Relaxed point defects in Fe2Mn3Si3 (P63/mcm)

Each is one defect in a periodic cell, named by the atoms that it adds and removes. Nearby atoms may have rearranged, and its site needn't be the most stable one. Unless it was free, the lattice is the bulk crystal's, which may come from another functional.

One Mn vacancy (Fe24Mn35Si36, net moment 151.7 μB), relaxed in r2SCAN:
95
Lattice="0 0 9.4038 10.3786 5.9921 0 -10.3786 5.9921 0" pbc="T T T"
Fe -3.463 2 0.001
Fe 0.016 3.984 0.009
Fe 6.916 3.992 0.001
Fe 0.016 8 0.009
Mn -0.826 1.417 1.175
Si 1.415 2.233 1.175
Si -2.068 3.58 1.175
Si 4.848 3.576 1.175
Mn 2.599 4.507 1.175
Mn -4.295 4.587 1.175
Si -6.345 5.992 1.175
Mn -1.795 5.992 1.175
Si 0.689 5.992 1.175
Mn 5.09 5.992 1.175
Si 7.593 5.992 1.175
Mn -4.295 7.397 1.175
Mn 2.599 7.477 1.175
Si -2.068 8.404 1.175
Si 4.848 8.408 1.175
Si 1.415 9.751 1.175
Mn -0.826 10.567 1.175
Fe 0.016 3.984 2.342
Fe 0.016 8 2.342
Fe -3.463 2 2.35
Fe 3.466 2.002 2.356
Fe -6.913 3.99 2.356
Fe 6.916 3.992 2.35
Mn 0.813 1.424 3.529
Si -1.391 2.409 3.522
Si -4.849 3.583 3.526
Si 2.069 3.57 3.532
Mn -2.63 4.569 3.525
Mn 4.286 4.561 3.523
Si -7.613 5.992 3.472
Mn -5.122 5.992 3.524
Si -0.662 5.992 3.52
Mn 1.828 5.992 3.523
Si 6.247 5.992 3.526
Mn 8.732 5.992 3.528
Mn -2.63 7.416 3.525
Mn 4.286 7.423 3.523
Si -4.849 8.401 3.526
Si 2.069 8.414 3.532
Si -1.391 9.576 3.522
Mn 0.813 10.56 3.529
Fe -3.46 2 4.702
Fe -6.917 4 4.704
Fe 0.003 3.994 4.699
Fe -6.917 7.984 4.704
Fe 0.003 7.991 4.699
Fe -3.46 9.984 4.702
Mn -0.826 1.43 5.877
Si 1.391 2.41 5.877
Si -2.064 3.582 5.877
Si 4.854 3.577 5.877
Mn -4.28 4.57 5.877
Mn 2.64 4.562 5.877
Mn -8.745 5.992 5.877
Si -6.252 5.992 5.877
Mn -1.804 5.992 5.877
Si 0.681 5.992 5.877
Mn 5.108 5.992 5.877
Si 7.596 5.992 5.877
Mn -4.28 7.414 5.877
Mn 2.64 7.422 5.877
Si -2.064 8.402 5.877
Si 4.854 8.408 5.877
Si 1.391 9.575 5.877
Mn -0.826 10.554 5.877
Fe -3.46 2 7.053
Fe -6.917 4 7.051
Fe 0.003 3.994 7.056
Fe -6.917 7.984 7.051
Fe 0.003 7.991 7.056
Fe -3.46 9.984 7.053
Mn 0.813 1.424 8.226
Si -1.391 2.409 8.233
Si -4.849 3.583 8.229
Si 2.069 3.57 8.223
Mn -2.63 4.569 8.229
Mn 4.286 4.561 8.232
Mn -5.122 5.992 8.231
Si -0.662 5.992 8.235
Mn 1.828 5.992 8.231
Si 6.247 5.992 8.229
Mn 8.732 5.992 8.227
Mn -2.63 7.416 8.229
Mn 4.286 7.423 8.232
Si -4.849 8.401 8.229
Si 2.069 8.414 8.223
Si -1.391 9.576 8.233
Mn 0.813 10.56 8.226
Si -7.613 5.992 8.283
Fe 3.466 2.002 9.399
Fe -6.913 3.99 9.399

One Fe vacancy (Fe23Mn36Si36, net moment 153.4 μB), relaxed in r2SCAN:
95
Lattice="0 0 9.4038 10.3786 5.9921 0 -10.3786 5.9921 0" pbc="T T T"
Fe -3.423 2.018 0
Fe 3.423 2.018 0
Fe 6.919 3.995 0.004
Fe 0 7.948 0
Mn -0.838 1.441 1.198
Si 1.343 2.447 1.159
Si -2.012 3.606 1.159
Si 4.845 3.582 1.178
Mn 2.63 4.546 1.198
Mn -4.264 4.57 1.178
Si 0.669 5.932 1.159
Mn -8.745 6.006 1.178
Si -6.247 5.993 1.169
Mn -1.792 5.997 1.198
Mn 5.112 5.994 1.177
Si 7.599 5.997 1.178
Mn -4.287 7.422 1.177
Mn 2.631 7.4 1.178
Si -2.066 8.397 1.178
Si 4.854 8.405 1.169
Si 1.393 9.57 1.169
Mn -0.825 10.552 1.177
Fe -3.459 2.011 2.35
Fe 3.448 1.991 2.35
Fe 0 3.995 2.285
Fe 0.012 7.982 2.35
Fe -6.919 3.995 2.351
Fe 6.919 3.995 2.355
Mn 0.824 1.426 3.533
Si -1.385 2.425 3.515
Si -4.849 3.584 3.525
Si 2.052 3.58 3.515
Mn -2.637 4.565 3.533
Mn 4.278 4.561 3.529
Si -7.598 5.993 3.525
Mn -5.111 5.993 3.523
Si -0.667 5.98 3.515
Mn 1.812 5.993 3.533
Si 6.242 5.994 3.525
Mn 8.73 5.999 3.529
Mn -2.629 7.417 3.529
Mn 4.286 7.422 3.523
Si -4.853 8.4 3.525
Si 2.069 8.4 3.525
Si -1.389 9.574 3.525
Mn 0.825 10.553 3.523
Fe -3.458 1.998 4.702
Fe 3.458 1.998 4.702
Fe -6.919 3.995 4.701
Fe 0 3.995 4.702
Fe 6.919 3.995 4.703
Fe 0 7.988 4.702
Mn -0.824 1.426 5.871
Si 1.385 2.425 5.889
Si -2.052 3.58 5.889
Si 4.849 3.584 5.878
Mn -4.278 4.561 5.874
Mn 2.637 4.565 5.871
Mn -8.73 5.999 5.874
Si -6.242 5.994 5.879
Mn -1.812 5.993 5.871
Si 0.667 5.98 5.889
Mn 5.111 5.993 5.881
Si 7.598 5.993 5.878
Mn -4.286 7.422 5.881
Mn 2.629 7.417 5.874
Si -2.069 8.4 5.878
Si 4.853 8.4 5.879
Si 1.389 9.574 5.879
Mn -0.825 10.553 5.881
Fe -6.919 3.995 7.049
Fe -3.448 1.991 7.054
Fe 3.459 2.011 7.054
Fe 0 3.995 7.119
Fe 6.919 3.995 7.053
Fe -0.012 7.982 7.054
Mn 0.838 1.441 8.206
Si -1.343 2.447 8.245
Si -4.845 3.582 8.225
Si 2.012 3.606 8.245
Mn -2.63 4.546 8.206
Mn 4.264 4.57 8.226
Si -0.669 5.932 8.245
Si -7.599 5.997 8.225
Mn -5.112 5.994 8.227
Mn 1.792 5.997 8.206
Si 6.247 5.993 8.235
Mn 8.745 6.006 8.226
Mn -2.631 7.4 8.226
Mn 4.287 7.422 8.227
Si -4.854 8.405 8.235
Si 2.066 8.397 8.225
Si -1.393 9.57 8.235
Mn 0.825 10.552 8.227
Fe -6.919 3.995 9.399

One Si vacancy (Fe24Mn36Si35, net moment 157.1 μB), relaxed in r2SCAN:
95
Lattice="0 0 9.4038 10.3786 5.9921 0 -10.3786 5.9921 0" pbc="T T T"
Fe 0 3.986 0.003
Fe 0 7.998 0.003
Mn -0.814 1.415 1.175
Si 1.402 2.371 1.175
Si -2.081 3.578 1.175
Si 4.847 3.585 1.175
Mn -4.333 4.576 1.175
Mn 2.622 4.552 1.175
Mn -8.431 5.992 1.175
Mn -1.831 5.992 1.175
Si 0.669 5.992 1.175
Mn 5.104 5.992 1.175
Si 7.596 5.992 1.175
Mn -4.333 7.408 1.175
Mn 2.622 7.432 1.175
Si -2.081 8.406 1.175
Si 4.847 8.399 1.175
Si 1.402 9.614 1.175
Mn -0.814 10.57 1.175
Fe 0 3.986 2.348
Fe 0 7.998 2.348
Fe 3.466 2.012 2.353
Fe 6.917 3.999 2.353
Fe 6.917 7.986 2.353
Fe 3.466 9.972 2.353
Mn 0.826 1.413 3.525
Si -1.39 2.406 3.525
Si -4.855 3.589 3.525
Si 2.062 3.577 3.529
Mn -2.638 4.564 3.519
Mn 4.279 4.556 3.524
Si -7.561 5.992 3.515
Si -0.679 5.992 3.523
Mn 1.806 5.992 3.53
Si 6.234 5.992 3.53
Mn 8.717 5.992 3.527
Mn -2.638 7.421 3.519
Mn 4.279 7.429 3.524
Si -4.855 8.395 3.525
Si 2.062 8.407 3.529
Si -1.39 9.578 3.525
Mn 0.826 10.571 3.525
Mn -5.109 5.992 3.569
Fe 3.458 2.002 4.704
Fe -0.004 3.996 4.702
Fe 6.915 3.996 4.701
Fe -0.004 7.988 4.702
Fe 6.915 7.988 4.701
Fe 3.458 9.982 4.704
Mn -0.827 1.424 5.877
Si 1.389 2.411 5.877
Si -2.069 3.58 5.877
Si 4.848 3.582 5.877
Mn -4.286 4.56 5.877
Mn 2.63 4.567 5.877
Mn -8.728 5.992 5.877
Si -6.251 5.992 5.877
Mn -1.817 5.992 5.877
Si 0.67 5.992 5.877
Mn 5.097 5.992 5.877
Si 7.586 5.992 5.877
Mn -4.286 7.424 5.877
Mn 2.63 7.417 5.877
Si -2.069 8.405 5.877
Si 4.848 8.402 5.877
Si 1.389 9.573 5.877
Mn -0.827 10.56 5.877
Fe 3.458 2.002 7.05
Fe -0.004 3.996 7.053
Fe 6.915 3.996 7.053
Fe -0.004 7.988 7.053
Fe 6.915 7.988 7.053
Fe 3.458 9.982 7.05
Mn 0.826 1.413 8.23
Si -1.39 2.406 8.229
Si -4.855 3.589 8.229
Si 2.062 3.577 8.226
Mn -2.638 4.564 8.236
Mn 4.279 4.556 8.231
Si -7.561 5.992 8.24
Mn -5.109 5.992 8.186
Si -0.679 5.992 8.232
Mn 1.806 5.992 8.225
Si 6.234 5.992 8.225
Mn 8.717 5.992 8.228
Mn -2.638 7.421 8.236
Mn 4.279 7.429 8.231
Si -4.855 8.395 8.229
Si 2.062 8.407 8.226
Si -1.39 9.578 8.229
Mn 0.826 10.571 8.23
Fe 3.466 2.012 9.402
Fe 6.917 3.999 9.402
Fe 6.917 7.986 9.402
Fe 3.466 9.972 9.402
